Relaxed structures from a DFT study of CH2C(CH)OH adsorbed on Ru(10-11)

They can include metastable forms and reference structures, such as a clean host or a free molecule. Learned potentials proposed many of the starting structures, and made any amorphous part.

A slab (C3H4ORu56), relaxed in rev-vdW-DF2 with the first 28 atoms held:
64
Lattice="9.7555 0 0 -4.8777 9.4871 0 0 0 22.5" pbc="T T F"
Ru 3.493 0 6
Ru 8.371 1.355 6
Ru 3.493 2.711 6
Ru -1.385 4.066 6
Ru 3.493 5.421 6
Ru -1.385 6.777 6
Ru 3.493 8.132 6
Ru 0.866 0 6.343
Ru 5.743 1.355 6.343
Ru 0.866 2.711 6.343
Ru 5.744 4.066 6.343
Ru 0.866 5.421 6.343
Ru 5.744 6.777 6.343
Ru 0.866 8.132 6.343
Ru 7.241 0 8.058
Ru 2.363 1.355 8.058
Ru 7.241 2.711 8.058
Ru 2.363 4.066 8.058
Ru -2.515 5.421 8.058
Ru 2.363 6.777 8.058
Ru -2.515 8.132 8.058
Ru 4.614 0 8.401
Ru -0.264 1.355 8.401
Ru 4.614 2.711 8.401
Ru -0.264 4.066 8.401
Ru 4.614 5.421 8.401
Ru -0.264 6.777 8.401
Ru 4.614 8.132 8.401
Ru 1.23 0.016 10.133
Ru 1.221 2.721 10.15
Ru 1.219 5.427 10.146
Ru 6.104 6.786 10.138
Ru 6.088 1.361 10.155
Ru 6.104 4.073 10.154
Ru 1.229 8.134 10.157
Ru 3.48 1.358 10.491
Ru 8.35 2.713 10.489
Ru 3.477 4.078 10.486
Ru -1.404 5.432 10.492
Ru 3.479 6.775 10.493
Ru -1.411 8.139 10.487
Ru 3.474 9.483 10.495
Ru 5.013 0.004 12.149
Ru 0.135 1.365 12.143
Ru 5.015 2.718 12.144
Ru 0.156 4.073 12.145
Ru 0.103 6.787 12.138
Ru 5.011 5.427 12.176
Ru 5.019 8.136 12.159
Ru 2.365 0.05 12.419
Ru 7.224 1.356 12.428
Ru 2.346 2.712 12.427
Ru 7.252 4.027 12.426
Ru 2.341 5.406 12.5
Ru -2.484 6.773 12.468
Ru 2.354 8.139 12.467
C 5.36 6.886 13.754
C 2.874 6.615 14.219
C 4.267 6.178 14.364
H -3.472 6.913 14.411
H 2.777 7.75 14.362
H 2.198 6.162 14.96
H 5.343 4.857 15.251
O 4.464 5.271 15.366

A slab (C3H4ORu56), relaxed in rev-vdW-DF2 with the first 28 atoms held:
64
Lattice="9.7555 0 0 -4.8777 9.4871 0 0 0 22.5" pbc="T T F"
Ru 3.493 0 6
Ru 8.371 1.355 6
Ru 3.493 2.711 6
Ru -1.385 4.066 6
Ru 3.493 5.421 6
Ru -1.385 6.777 6
Ru 3.493 8.132 6
Ru 0.866 0 6.343
Ru 5.743 1.355 6.343
Ru 0.866 2.711 6.343
Ru 5.744 4.066 6.343
Ru 0.866 5.421 6.343
Ru 5.744 6.777 6.343
Ru 0.866 8.132 6.343
Ru 7.241 0 8.058
Ru 2.363 1.355 8.058
Ru 7.241 2.711 8.058
Ru 2.363 4.066 8.058
Ru -2.515 5.421 8.058
Ru 2.363 6.777 8.058
Ru -2.515 8.132 8.058
Ru 4.614 0 8.401
Ru -0.264 1.355 8.401
Ru 4.614 2.711 8.401
Ru -0.264 4.066 8.401
Ru 4.614 5.421 8.401
Ru -0.264 6.777 8.401
Ru 4.614 8.132 8.401
Ru 1.222 5.431 10.143
Ru 1.226 8.136 10.148
Ru 1.218 0.015 10.157
Ru 6.09 1.361 10.152
Ru 1.216 2.717 10.15
Ru 6.097 4.069 10.16
Ru 6.1 6.781 10.16
Ru 8.358 0.002 10.482
Ru 3.469 1.354 10.494
Ru 8.343 2.725 10.495
Ru 3.479 4.069 10.489
Ru -1.397 5.414 10.481
Ru 3.503 6.78 10.491
Ru -1.409 8.139 10.484
Ru 0.108 1.4 12.14
Ru 5.003 2.686 12.14
Ru 0.146 4.078 12.146
Ru 0.14 6.779 12.137
Ru 0.141 9.484 12.145
Ru 5.01 5.401 12.176
Ru 5.022 8.149 12.174
Ru 7.216 1.351 12.421
Ru 2.338 2.721 12.42
Ru 7.241 4.024 12.448
Ru 2.331 5.44 12.413
Ru 2.338 8.137 12.417
Ru 2.367 0.067 12.462
Ru -2.466 6.782 12.48
C -3.606 8.1 13.89
H 4.911 5.534 14.148
C 6.062 5.596 14.132
H -3.346 9.041 14.453
C -3.206 6.902 14.558
H 6.462 4.756 14.726
O -2.369 6.888 15.635
H -1.898 7.741 15.688

A slab (C3H4ORu56), relaxed in rev-vdW-DF2 with the first 28 atoms held:
64
Lattice="9.7555 0 0 -4.8777 9.4871 0 0 0 22.5" pbc="T T F"
Ru 3.493 0 6
Ru 8.371 1.355 6
Ru 3.493 2.711 6
Ru -1.385 4.066 6
Ru 3.493 5.421 6
Ru -1.385 6.777 6
Ru 3.493 8.132 6
Ru 0.866 0 6.343
Ru 5.743 1.355 6.343
Ru 0.866 2.711 6.343
Ru 5.744 4.066 6.343
Ru 0.866 5.421 6.343
Ru 5.744 6.777 6.343
Ru 0.866 8.132 6.343
Ru 7.241 0 8.058
Ru 2.363 1.355 8.058
Ru 7.241 2.711 8.058
Ru 2.363 4.066 8.058
Ru -2.515 5.421 8.058
Ru 2.363 6.777 8.058
Ru -2.515 8.132 8.058
Ru 4.614 0 8.401
Ru -0.264 1.355 8.401
Ru 4.614 2.711 8.401
Ru -0.264 4.066 8.401
Ru 4.614 5.421 8.401
Ru -0.264 6.777 8.401
Ru 4.614 8.132 8.401
Ru 1.224 0.007 10.144
Ru 1.236 8.138 10.147
Ru 6.111 1.36 10.167
Ru 1.224 2.716 10.153
Ru 6.1 4.072 10.154
Ru 1.223 5.432 10.154
Ru 6.106 6.791 10.152
Ru 8.345 0.001 10.478
Ru 3.495 1.354 10.487
Ru 8.355 2.718 10.483
Ru 3.475 4.078 10.482
Ru -1.406 5.423 10.484
Ru 3.486 6.774 10.477
Ru -1.372 8.152 10.492
Ru 0.139 1.372 12.133
Ru 5.005 2.741 12.138
Ru 0.133 4.069 12.146
Ru 5.011 5.437 12.146
Ru 0.144 6.77 12.14
Ru 5.025 8.122 12.132
Ru 4.971 0.025 12.195
Ru 2.322 0.015 12.411
Ru 2.347 2.715 12.421
Ru 7.221 4.086 12.423
Ru 2.348 5.42 12.428
Ru -2.52 6.788 12.425
Ru 7.265 1.389 12.507
Ru 2.379 8.082 12.496
C 2.708 9.395 14.044
C 5.092 0.256 14.328
C 6.486 0.621 14.594
H 3.659 9.411 14.596
H -0.015 8.715 14.654
H 4.382 0.972 14.759
O 6.655 1.538 15.6
H 7.6 1.783 15.652

A slab (C3H4ORu56), relaxed in rev-vdW-DF2 with the first 28 atoms held:
64
Lattice="9.7555 0 0 -4.8777 9.4871 0 0 0 22.5" pbc="T T F"
Ru 3.493 0 6
Ru 8.371 1.355 6
Ru 3.493 2.711 6
Ru -1.385 4.066 6
Ru 3.493 5.421 6
Ru -1.385 6.777 6
Ru 3.493 8.132 6
Ru 0.866 0 6.343
Ru 5.743 1.355 6.343
Ru 0.866 2.711 6.343
Ru 5.744 4.066 6.343
Ru 0.866 5.421 6.343
Ru 5.744 6.777 6.343
Ru 0.866 8.132 6.343
Ru 7.241 0 8.058
Ru 2.363 1.355 8.058
Ru 7.241 2.711 8.058
Ru 2.363 4.066 8.058
Ru -2.515 5.421 8.058
Ru 2.363 6.777 8.058
Ru -2.515 8.132 8.058
Ru 4.614 0 8.401
Ru -0.264 1.355 8.401
Ru 4.614 2.711 8.401
Ru -0.264 4.066 8.401
Ru 4.614 5.421 8.401
Ru -0.264 6.777 8.401
Ru 4.614 8.132 8.401
Ru 6.083 1.371 10.094
Ru 6.107 4.063 10.133
Ru 1.222 0.015 10.16
Ru 1.231 2.721 10.155
Ru 1.219 5.423 10.153
Ru 6.097 6.776 10.154
Ru 1.222 8.15 10.153
Ru 8.348 0.019 10.496
Ru 3.479 1.362 10.478
Ru 8.36 2.709 10.514
Ru 3.466 4.075 10.477
Ru -1.397 5.415 10.498
Ru 3.471 6.781 10.482
Ru -1.412 8.137 10.482
Ru 5.041 0.022 12.141
Ru 5.056 2.701 12.142
Ru 5.015 5.424 12.145
Ru 0.13 6.801 12.134
Ru 5.019 8.119 12.134
Ru 0.132 1.351 12.205
Ru 0.122 4.072 12.206
Ru 2.375 0.001 12.427
Ru 2.409 2.711 12.427
Ru 2.361 5.436 12.417
Ru -2.54 6.805 12.424
Ru 2.339 8.109 12.422
Ru 7.215 4.102 12.48
Ru 7.223 1.334 12.55
C 8.703 1.372 13.983
C -0.884 3.909 14.133
H -2.015 4 14.346
C -0.426 2.563 14.446
H 8.83 0.496 14.637
H -0.409 4.691 14.738
H 0.899 1.605 15.441
O 0.557 2.52 15.388

A slab (C3H4ORu56), relaxed in rev-vdW-DF2 with the first 28 atoms held:
64
Lattice="9.7555 0 0 -4.8777 9.4871 0 0 0 22.5" pbc="T T F"
Ru 3.493 0 6
Ru 8.371 1.355 6
Ru 3.493 2.711 6
Ru -1.385 4.066 6
Ru 3.493 5.421 6
Ru -1.385 6.777 6
Ru 3.493 8.132 6
Ru 0.866 0 6.343
Ru 5.743 1.355 6.343
Ru 0.866 2.711 6.343
Ru 5.744 4.066 6.343
Ru 0.866 5.421 6.343
Ru 5.744 6.777 6.343
Ru 0.866 8.132 6.343
Ru 7.241 0 8.058
Ru 2.363 1.355 8.058
Ru 7.241 2.711 8.058
Ru 2.363 4.066 8.058
Ru -2.515 5.421 8.058
Ru 2.363 6.777 8.058
Ru -2.515 8.132 8.058
Ru 4.614 0 8.401
Ru -0.264 1.355 8.401
Ru 4.614 2.711 8.401
Ru -0.264 4.066 8.401
Ru 4.614 5.421 8.401
Ru -0.264 6.777 8.401
Ru 4.614 8.132 8.401
Ru 6.1 1.361 10.142
Ru 1.228 8.142 10.148
Ru 1.222 0.007 10.16
Ru 1.218 2.722 10.162
Ru 6.093 4.073 10.15
Ru 1.213 5.43 10.153
Ru 6.095 6.776 10.156
Ru 8.38 0.007 10.491
Ru 3.478 1.37 10.482
Ru -1.398 2.718 10.487
Ru 3.463 4.062 10.498
Ru -1.406 5.433 10.493
Ru 3.481 6.785 10.484
Ru -1.405 8.132 10.484
Ru 5.021 0.006 12.137
Ru 5.024 2.712 12.144
Ru 0.122 4.103 12.142
Ru 4.99 5.39 12.137
Ru 0.138 6.79 12.147
Ru 0.13 1.389 12.176
Ru 5.021 8.129 12.18
Ru 7.209 1.352 12.412
Ru 2.363 2.765 12.447
Ru 7.215 4.067 12.422
Ru 2.342 5.442 12.42
Ru 2.338 8.144 12.417
Ru 2.413 0.003 12.477
Ru -2.512 6.722 12.462
C -3.601 8.187 13.895
C 1.21 1.204 14.125
H 0.057 1.273 14.145
H -3.348 7.246 14.459
C -3.192 9.384 14.559
H 1.614 2.044 14.717
O -2.354 9.398 15.636
H -1.89 8.54 15.692
